Relaxed crystal structures

Nb5Si2 (P42/nmc), relaxed in r2SCAN:
{"group": "P4_2/nmc", "origin": 2, "cell": {"a": 5.063, "c": 9.206}, "sites": [["Nb", "2a", 0.75, 0.25, 0.75], ["Nb", "8g", 0.25, 0.5005, 0.6054], ["Si", "4d", 0.25, 0.25, 0.3547]]}

Nb5Si2 (P4/mbm), relaxed in r2SCAN:
{"group": "P4/mbm", "cell": {"a": 6.563, "c": 27.163}, "sites": [["Nb", "2a", 0, 0, 0], ["Si", "4g", 0.3714, 0.8714, 0], ["Nb", "8k", 0.1666, 0.6666, 0.0653], ["Si", "4e", 0, 0, 0.1098], ["Nb", "8k", 0.334, 0.834, 0.1539], ["Nb", "4e", 0, 0, 0.219], ["Si", "8k", 0.129, 0.629, 0.2194], ["Nb", "8k", 0.3337, 0.8337, 0.2849], ["Si", "4e", 0, 0, 0.3292], ["Nb", "8k", 0.1873, 0.6873, 0.3731], ["Nb", "4e", 0, 0, 0.4364], ["Nb", "4f", 0, 0.5, 0.4436], ["Nb", "4h", 0.2432, 0.7432, 0.5]]}

Nb5Si2 (C2/c), relaxed in r2SCAN:
{"group": "C2/c", "cell": {"a": 14.215, "b": 5.154, "c": 6.58, "beta": 95}, "sites": [["Nb", "8f", 0.0936, 0.137, 0.4308], ["Nb", "8f", 0.2286, 0.6192, 0.293], ["Nb", "4e", 0, 0.6385, 0.25], ["Si", "8f", 0.1092, 0.337, 0.0706]]}

Nb21Si8 (P4/mbm), no spin, relaxed in r2SCAN:
{"group": "P4/mbm", "cell": {"a": 6.596, "c": 22.385}, "sites": [["Nb", "2a", 0, 0, 0], ["Si", "4g", 0.3716, 0.8716, 0], ["Nb", "8k", 0.1668, 0.6668, 0.0789], ["Si", "4e", 0, 0, 0.1326], ["Nb", "8k", 0.3314, 0.8314, 0.1862], ["Nb", "4e", 0, 0, 0.2658], ["Si", "8k", 0.1244, 0.6244, 0.2656], ["Nb", "8k", 0.3119, 0.8119, 0.3443], ["Nb", "4e", 0, 0, 0.4218], ["Nb", "4f", 0, 0.5, 0.4324], ["Nb", "4h", 0.2603, 0.7603, 0.5]]}

Nb5Si2 (Cmmm), relaxed in r2SCAN:
{"group": "Cmmm", "cell": {"a": 8.928, "b": 9.085, "c": 8.73}, "sites": [["Nb", "2a", 0, 0, 0], ["Nb", "4e", 0.25, 0.25, 0], ["Si", "4g", 0.3639, 0, 0], ["Nb", "8o", 0.172, 0, 0.233], ["Nb", "8n", 0, 0.327, 0.2016], ["Si", "8m", 0.25, 0.25, 0.3494], ["Nb", "4h", 0.3405, 0, 0.5], ["Nb", "4j", 0, 0.1637, 0.5]]}

Nb2Si (I4/mcm), no spin, relaxed in r2SCAN:
{"group": "I4/mcm", "cell": {"a": 6.187, "c": 5.11}, "sites": [["Si", "4a", 0, 0, 0.25], ["Nb", "8h", 0.1637, 0.6637, 0]]}

Nb5Si2 (Fmmm), relaxed in r2SCAN:
{"group": "Fmmm", "cell": {"a": 31.65, "b": 8.712, "c": 5.077}, "sites": [["Nb", "4a", 0, 0, 0], ["Nb", "16o", 0.0425, 0.3363, 0], ["Nb", "8g", 0.0854, 0, 0], ["Si", "16l", 0.1112, 0.25, 0.25], ["Nb", "8g", 0.3639, 0, 0], ["Nb", "16o", 0.1806, 0.1634, 0], ["Nb", "8g", 0.2742, 0, 0], ["Si", "8f", 0.25, 0.25, 0.25]]}

Nb5Si2 (C2/m), relaxed in r2SCAN:
{"group": "C2/m", "cell": {"a": 8.706, "b": 5.068, "c": 58.078, "beta": 91.77}, "sites": [["Si", "4g", 0, 0.2499, 0], ["Nb", "4i", 0.7527, 0, 0.0132], ["Nb", "4i", 0.4217, 0, 0.0379], ["Nb", "4i", 0.0939, 0, 0.0379], ["Nb", "4i", 0.7628, 0, 0.0626], ["Si", "8j", 0.0155, 0.25, 0.0757], ["Nb", "4i", 0.2682, 0, 0.0889], ["Nb", "4i", 0.6095, 0, 0.1136], ["Nb", "4i", 0.9374, 0, 0.1136], ["Nb", "4i", 0.2786, 0, 0.1383], ["Si", "8j", 0.0313, 0.25, 0.1515], ["Nb", "4i", 0.7841, 0, 0.1646], ["Nb", "4i", 0.4528, 0, 0.1893], ["Nb", "4i", 0.1251, 0, 0.1893], ["Nb", "4i", 0.7942, 0, 0.214], ["Si", "8j", 0.0469, 0.2502, 0.2272], ["Nb", "4i", 0.2994, 0, 0.2404], ["Nb", "4i", 0.6404, 0, 0.2652], ["Nb", "4i", 0.9681, 0, 0.265], ["Nb", "4i", 0.3084, 0, 0.2898], ["Si", "8j", 0.061, 0.2497, 0.303], ["Nb", "4i", 0.8136, 0, 0.3162], ["Nb", "4i", 0.4845, 0, 0.341], ["Nb", "4i", 0.1573, 0, 0.3407], ["Nb", "4i", 0.8331, 0, 0.3646], ["Si", "8j", 0.0849, 0.2597, 0.3789], ["Nb", "4i", 0.3308, 0, 0.3926], ["Nb", "4i", 0.9823, 0, 0.413], ["Nb", "4i", 0.6547, 0, 0.421], ["Nb", "4i", 0.3247, 0, 0.4402], ["Nb", "4i", 0.9892, 0, 0.4562], ["Nb", "4i", 0.6573, 0, 0.4696], ["Nb", "4i", 0.3282, 0, 0.485], ["Nb", "2c", 0, 0, 0.5]]}

Nb5Si2 (P-1), relaxed in r2SCAN:
{"group": "P-1", "cell": {"a": 6.124, "b": 8.093, "c": 5.031, "alpha": 101.84, "beta": 92.29, "gamma": 79.35}, "sites": [["Nb", "2i", 0.1272, 0.132, 0.0141], ["Nb", "2i", 0.8211, 0.1287, 0.5421], ["Nb", "2i", 0.5863, 0.264, 0.1087], ["Nb", "2i", 0.2916, 0.2825, 0.5925], ["Nb", "2i", 0.7918, 0.4671, 0.8588], ["Si", "2i", 0.9161, 0.3924, 0.3439], ["Si", "2i", 0.49, -0.0012, 0.2554]]}

Nb5Si2 (C2/m), relaxed in r2SCAN:
{"group": "C2/m", "cell": {"a": 8.44, "b": 5.32, "c": 5.448, "beta": 102.56}, "sites": [["Si", "4g", 0, 0.2854, 0], ["Nb", "4i", 0.7869, 0, 0.1506], ["Nb", "4i", 0.159, 0, 0.3584], ["Nb", "2d", 0.5, 0, 0.5]]}

Nb5Si2 (C2/m), relaxed in r2SCAN:
{"group": "C2/m", "cell": {"a": 8.704, "b": 5.07, "c": 47.672, "beta": 94.95}, "sites": [["Si", "4g", 0, 0.25, 0], ["Nb", "4i", 0.2576, 0, 0.0161], ["Nb", "4i", 0.6078, 0, 0.0463], ["Nb", "4i", 0.9357, 0, 0.0463], ["Nb", "4i", 0.2859, 0, 0.0765], ["Si", "8j", 0.0435, 0.25, 0.0926], ["Nb", "4i", 0.8011, 0, 0.1086], ["Nb", "4i", 0.4795, 0, 0.1389], ["Nb", "4i", 0.1516, 0, 0.1388], ["Nb", "4i", 0.8297, 0, 0.169], ["Si", "8j", 0.0873, 0.2498, 0.1851], ["Nb", "4i", 0.3451, 0, 0.2012], ["Nb", "4i", 0.6955, 0, 0.2313], ["Nb", "4i", 0.0234, 0, 0.2315], ["Nb", "4i", 0.3745, 0, 0.2616], ["Si", "8j", 0.1322, 0.2505, 0.2777], ["Nb", "4i", 0.89, 0, 0.2939], ["Nb", "4i", 0.5652, 0, 0.3238], ["Nb", "4i", 0.2386, 0, 0.3242], ["Nb", "4i", 0.9091, 0, 0.3533], ["Si", "8j", 0.1684, 0.2413, 0.3704], ["Nb", "4i", 0.4326, 0, 0.3873], ["Nb", "4i", 0.7957, 0, 0.4125], ["Nb", "4i", 0.1294, 0, 0.421], ["Nb", "4i", 0.4739, 0, 0.4453], ["Nb", "4i", 0.8182, 0, 0.4659], ["Nb", "4i", 0.1586, 0, 0.4804], ["Nb", "2d", 0.5, 0, 0.5]]}

Nb5Si2 (Cmce), relaxed in r2SCAN:
{"group": "Cmce", "cell": {"a": 54.343, "b": 6.562, "c": 6.562}, "sites": [["Nb", "4a", 0, 0, 0], ["Si", "8f", 0, 0.3715, 0.8714], ["Nb", "16g", 0.0327, 0.1666, 0.6666], ["Si", "8d", 0.0549, 0, 0], ["Nb", "16g", 0.077, 0.3339, 0.8339], ["Nb", "8d", 0.1095, 0, 0], ["Si", "16g", 0.1098, 0.1289, 0.629], ["Nb", "16g", 0.1425, 0.3341, 0.8338], ["Si", "8d", 0.1648, 0, 0], ["Nb", "16g", 0.1864, 0.1849, 0.685], ["Nb", "8d", 0.2182, 0, 0], ["Nb", "8d", 0.2781, 0, 0], ["Nb", "8e", 0.25, 0.259, 0.25]]}

Nb5Si2 (P21/m), relaxed in r2SCAN:
{"group": "P2_1/m", "cell": {"a": 6.825, "b": 3.472, "c": 29.903, "beta": 95.15}, "sites": [["Nb", "2e", 0.0068, 0.25, 0.407], ["Nb", "2e", 0.0341, 0.25, 0.2323], ["Nb", "2e", 0.1144, 0.25, 0.6891], ["Nb", "2e", 0.1443, 0.25, 0.5177], ["Nb", "2e", 0.2663, 0.25, 0.7995], ["Nb", "2e", 0.2656, 0.25, 0.0765], ["Nb", "2e", 0.4164, 0.25, 0.1842], ["Nb", "2e", 0.4273, 0.25, 0.9614], ["Nb", "2e", 0.5247, 0.25, 0.4527], ["Nb", "2e", 0.5748, 0.25, 0.3424], ["Nb", "2e", 0.6351, 0.25, 0.7315], ["Nb", "2e", 0.6872, 0.25, 0.623], ["Nb", "2e", 0.7808, 0.25, 0.1161], ["Nb", "2e", 0.8492, 0.25, 0.008], ["Nb", "2e", 0.8828, 0.25, 0.8459], ["Si", "2e", 0.0327, 0.25, 0.9309], ["Si", "2e", 0.1768, 0.25, 0.3184], ["Si", "2e", 0.2892, 0.25, 0.6008], ["Si", "2e", 0.5117, 0.25, 0.8765], ["Si", "2e", 0.6635, 0.25, 0.2604], ["Si", "2e", 0.7645, 0.25, 0.5396]]}
